Relaxed structures: I4/mmm Na2HgO2(001) on P63/mmc BN(0001)

6 cells of Na2HgO2(001) on 12 of BN(0001), with [2-10] along [11-20]; the film is strained by +1.8% and −5.0% in the plane and +0.7% along its normal. The learned potential PET-MAD placed the film on the substrate, for up to three pairs of terminations. DFT then relaxed up to 6 Å on each side of the interface, with the rest of the substrate held and the rest of the film rigid, and the same atoms of each slab alone.

The interface (72 B, 18 Hg, 72 N, 36 Na and 36 O atoms), relaxed in r2SCAN+rVV10:
234
Lattice="-7.5069 0 0 2.5023 -8.6682 0 0 0 51.2" pbc="T T F"
N -3.737 -7.946 6.868
N -1.235 -7.946 6.868
N 1.268 -7.946 6.868
B -4.988 -7.223 6.869
B -2.486 -7.223 6.869
B 0.017 -7.223 6.869
N -4.988 -5.779 6.868
N -2.486 -5.779 6.868
N 0.016 -5.779 6.868
B -3.737 -5.056 6.869
B -1.235 -5.056 6.869
B 1.268 -5.056 6.869
N -6.239 -3.611 6.868
N -3.737 -3.611 6.868
N -1.235 -3.611 6.868
B -4.988 -2.889 6.869
B -2.486 -2.889 6.869
B 0.017 -2.889 6.869
N -4.988 -1.444 6.868
N -2.486 -1.444 6.868
N 0.017 -1.444 6.868
B -6.239 -0.722 6.869
B -3.737 -0.722 6.869
B -1.235 -0.722 6.869
B -3.763 -7.955 10.192
B -1.261 -7.955 10.192
B 1.242 -7.955 10.192
N -5.014 -7.233 10.191
N -2.512 -7.233 10.191
N -0.01 -7.233 10.191
B -5.014 -5.788 10.192
B -2.512 -5.788 10.192
B -0.01 -5.788 10.192
N -3.763 -5.066 10.191
N -1.261 -5.066 10.191
N 1.241 -5.066 10.191
B -6.265 -3.621 10.192
B -3.763 -3.621 10.192
B -1.261 -3.621 10.192
N -5.014 -2.898 10.191
N -2.512 -2.898 10.191
N -0.01 -2.898 10.191
B -5.014 -1.454 10.192
B -2.512 -1.454 10.192
B -0.01 -1.454 10.192
N -6.266 -0.732 10.191
N -3.763 -0.732 10.191
N -1.261 -0.732 10.191
N -3.753 -7.946 13.56
N -1.251 -7.946 13.56
N 1.251 -7.946 13.56
B -5.005 -7.223 13.56
B -2.502 -7.223 13.56
B 0 -7.223 13.56
N -5.005 -5.779 13.56
N -2.502 -5.779 13.56
N 0 -5.779 13.56
B -3.753 -5.056 13.56
B -1.251 -5.056 13.56
B 1.251 -5.056 13.56
N -6.256 -3.612 13.56
N -3.753 -3.612 13.56
N -1.251 -3.612 13.56
B -5.005 -2.889 13.56
B -2.502 -2.889 13.56
B 0 -2.889 13.56
N -5.005 -1.445 13.56
N -2.502 -1.445 13.56
N 0 -1.445 13.56
B -6.256 -0.722 13.56
B -3.753 -0.722 13.56
B -1.251 -0.722 13.56
B -3.753 -7.946 16.796
B -1.251 -7.946 16.796
B 1.251 -7.946 16.796
N -5.005 -7.223 16.796
N -2.502 -7.223 16.796
N 0 -7.223 16.796
B -5.005 -5.779 16.796
B -2.502 -5.779 16.796
B 0 -5.779 16.796
N -3.753 -5.056 16.796
N -1.251 -5.056 16.796
N 1.251 -5.056 16.796
B -6.256 -3.612 16.796
B -3.753 -3.612 16.796
B -1.251 -3.612 16.796
N -5.005 -2.889 16.796
N -2.502 -2.889 16.796
N 0 -2.889 16.796
B -5.005 -1.445 16.796
B -2.502 -1.445 16.796
B 0 -1.445 16.796
N -6.256 -0.722 16.796
N -3.753 -0.722 16.796
N -1.251 -0.722 16.796
N -3.744 -7.937 20.143
N -1.241 -7.937 20.144
N 1.261 -7.937 20.146
B -4.995 -7.215 20.145
B -2.492 -7.215 20.144
B 0.01 -7.215 20.144
N -4.995 -5.77 20.146
N -2.493 -5.77 20.143
N 0.01 -5.771 20.144
B -3.743 -5.048 20.145
B -1.241 -5.048 20.144
B 1.261 -5.048 20.145
N -6.246 -3.603 20.145
N -3.743 -3.603 20.146
N -1.241 -3.603 20.144
B -4.994 -2.881 20.146
B -2.492 -2.881 20.145
B 0.01 -2.881 20.144
N -4.995 -1.436 20.144
N -2.492 -1.436 20.146
N 0.01 -1.436 20.143
B -6.246 -0.714 20.143
B -3.744 -0.714 20.145
B -1.241 -0.714 20.145
N -1.243 -5.037 23.435
B -6.246 -3.59 23.442
N -4.995 -2.869 23.448
B -4.996 -1.427 23.439
B -3.742 -7.926 23.491
B -1.246 -7.928 23.464
B 1.257 -7.926 23.506
N -4.997 -7.207 23.516
N -2.493 -7.202 23.451
N 0.005 -7.202 23.497
B -5 -5.762 23.526
B -2.491 -5.76 23.477
B 0.007 -5.756 23.467
N -3.746 -5.039 23.548
N 1.259 -5.034 23.482
B -3.747 -3.591 23.533
B -1.241 -3.596 23.481
N -2.492 -2.869 23.546
N 0.008 -2.872 23.455
B -2.494 -1.422 23.515
B 0.01 -1.427 23.494
N -6.246 -0.703 23.471
N -3.746 -0.704 23.465
N -1.241 -0.702 23.513
Na 2.237 -8.407 26.329
Na -0.68 -6.964 26.327
Na -3.608 -5.514 26.335
Na 0.977 -4.078 26.34
Na -1.942 -2.629 26.333
Na -4.854 -1.179 26.346
O -2.978 -7.681 26.667
O 1.61 -6.242 26.675
O -1.311 -4.797 26.666
O -4.233 -3.349 26.67
O 0.357 -1.905 26.669
O -2.561 -0.461 26.673
Hg -2.987 -7.687 28.651
Hg 1.603 -6.243 28.658
Hg -1.317 -4.797 28.651
Hg -4.235 -3.353 28.654
Hg 0.35 -1.905 28.653
Hg -2.567 -0.463 28.657
O -2.991 -7.689 30.631
O 1.597 -6.245 30.637
O -1.323 -4.8 30.63
O -4.242 -3.355 30.633
O 0.345 -1.911 30.632
O -2.574 -0.466 30.635
Na 2.223 -8.412 31.029
Na -0.697 -6.967 31.028
Na -3.616 -5.522 31.028
Na 0.971 -4.077 31.028
Na -1.947 -2.633 31.028
Na -4.867 -1.188 31.027
Na -2.99 -7.689 32.962
Na 1.597 -6.244 32.962
Na -1.322 -4.799 32.962
Na -4.241 -3.355 32.962
Na 0.346 -1.91 32.962
Na -2.573 -0.465 32.962
O 2.223 -8.411 33.347
O -0.696 -6.967 33.347
O -3.616 -5.522 33.347
O 0.972 -4.077 33.347
O -1.948 -2.632 33.347
O -4.867 -1.188 33.347
Hg 2.222 -8.414 35.346
Hg -0.697 -6.969 35.346
Hg -3.617 -5.524 35.346
Hg 0.971 -4.08 35.346
Hg -1.949 -2.635 35.346
Hg -4.868 -1.19 35.346
O 2.223 -8.411 37.344
O -0.696 -6.966 37.344
O -3.616 -5.522 37.344
O 0.972 -4.077 37.344
O -1.948 -2.632 37.344
O -4.867 -1.188 37.344
Na -2.99 -7.689 37.73
Na 1.597 -6.244 37.73
Na -1.322 -4.799 37.73
Na -4.241 -3.354 37.73
Na 0.346 -1.91 37.73
Na -2.573 -0.465 37.73
Na 2.223 -8.411 39.664
Na -0.696 -6.966 39.664
Na -3.616 -5.522 39.664
Na 0.972 -4.077 39.664
Na -1.948 -2.632 39.664
Na -4.867 -1.188 39.664
O -2.993 -7.69 40.033
O 1.594 -6.245 40.033
O -1.325 -4.8 40.033
O -4.244 -3.356 40.033
O 0.343 -1.911 40.033
O -2.576 -0.466 40.033
Hg -2.988 -7.69 42.018
Hg 1.6 -6.245 42.018
Hg -1.32 -4.801 42.018
Hg -4.239 -3.356 42.018
Hg 0.348 -1.911 42.018
Hg -2.571 -0.467 42.018
O -2.981 -7.687 44.012
O 1.607 -6.242 44.012
O -1.312 -4.798 44.012
O -4.232 -3.353 44.012
O 0.356 -1.908 44.012
O -2.564 -0.464 44.012
Na 2.228 -8.41 44.347
Na -0.691 -6.965 44.347
Na -3.61 -5.52 44.347
Na 0.977 -4.076 44.347
Na -1.942 -2.631 44.347
Na -4.861 -1.186 44.347

The strained slab of I4/mmm Na2HgO2(001) alone (18 Hg, 36 Na and 36 O atoms), relaxed in r2SCAN+rVV10:
90
Lattice="-7.5069 0 0 2.5023 -8.6682 0 0 0 32" pbc="T T F"
Na 2.228 -8.411 6.982
Na -0.691 -6.967 6.981
Na -3.61 -5.522 6.981
Na 0.977 -4.077 6.981
Na -1.943 -2.633 6.982
Na -4.862 -1.188 6.981
O -2.983 -7.689 7.331
O 1.605 -6.244 7.331
O -1.315 -4.799 7.331
O -4.234 -3.354 7.331
O 0.354 -1.91 7.331
O -2.565 -0.465 7.331
Hg -2.989 -7.69 9.314
Hg 1.599 -6.245 9.314
Hg -1.321 -4.8 9.314
Hg -4.24 -3.356 9.314
Hg 0.348 -1.911 9.314
Hg -2.572 -0.466 9.314
O -2.995 -7.691 11.292
O 1.592 -6.247 11.292
O -1.327 -4.802 11.292
O -4.247 -3.357 11.292
O 0.341 -1.912 11.292
O -2.578 -0.468 11.292
Na 2.218 -8.414 11.685
Na -0.701 -6.969 11.685
Na -3.622 -5.525 11.685
Na 0.968 -4.079 11.685
Na -1.953 -2.635 11.685
Na -4.872 -1.19 11.685
Na -2.99 -7.688 13.616
Na 1.597 -6.244 13.616
Na -1.322 -4.799 13.616
Na -4.241 -3.354 13.616
Na 0.346 -1.909 13.616
Na -2.573 -0.465 13.616
O 2.223 -8.411 14.001
O -0.696 -6.966 14.001
O -3.616 -5.521 14.001
O 0.972 -4.077 14.001
O -1.948 -2.632 14.001
O -4.867 -1.187 14.001
Hg 2.222 -8.413 16
Hg -0.697 -6.969 16
Hg -3.617 -5.524 16
Hg 0.971 -4.079 16
Hg -1.948 -2.635 16
Hg -4.868 -1.19 16
O 2.223 -8.411 17.998
O -0.696 -6.966 17.998
O -3.616 -5.521 17.998
O 0.972 -4.076 17.998
O -1.948 -2.632 17.998
O -4.867 -1.187 17.998
Na -2.99 -7.688 18.384
Na 1.598 -6.243 18.384
Na -1.322 -4.799 18.384
Na -4.241 -3.354 18.384
Na 0.346 -1.909 18.384
Na -2.573 -0.465 18.384
Na 2.223 -8.411 20.318
Na -0.696 -6.966 20.318
Na -3.616 -5.521 20.318
Na 0.972 -4.076 20.318
Na -1.947 -2.632 20.318
Na -4.867 -1.187 20.318
O -2.993 -7.689 20.688
O 1.595 -6.244 20.688
O -1.325 -4.8 20.688
O -4.244 -3.355 20.688
O 0.343 -1.91 20.688
O -2.576 -0.466 20.688
Hg -2.988 -7.689 22.672
Hg 1.6 -6.245 22.672
Hg -1.32 -4.8 22.672
Hg -4.239 -3.355 22.672
Hg 0.349 -1.911 22.672
Hg -2.571 -0.466 22.672
O -2.98 -7.686 24.666
O 1.607 -6.242 24.666
O -1.312 -4.797 24.666
O -4.232 -3.352 24.666
O 0.356 -1.908 24.666
O -2.563 -0.463 24.666
Na 2.229 -8.409 25.001
Na -0.691 -6.965 25.001
Na -3.61 -5.52 25.001
Na 0.977 -4.075 25.001
Na -1.942 -2.63 25.001
Na -4.861 -1.186 25.001
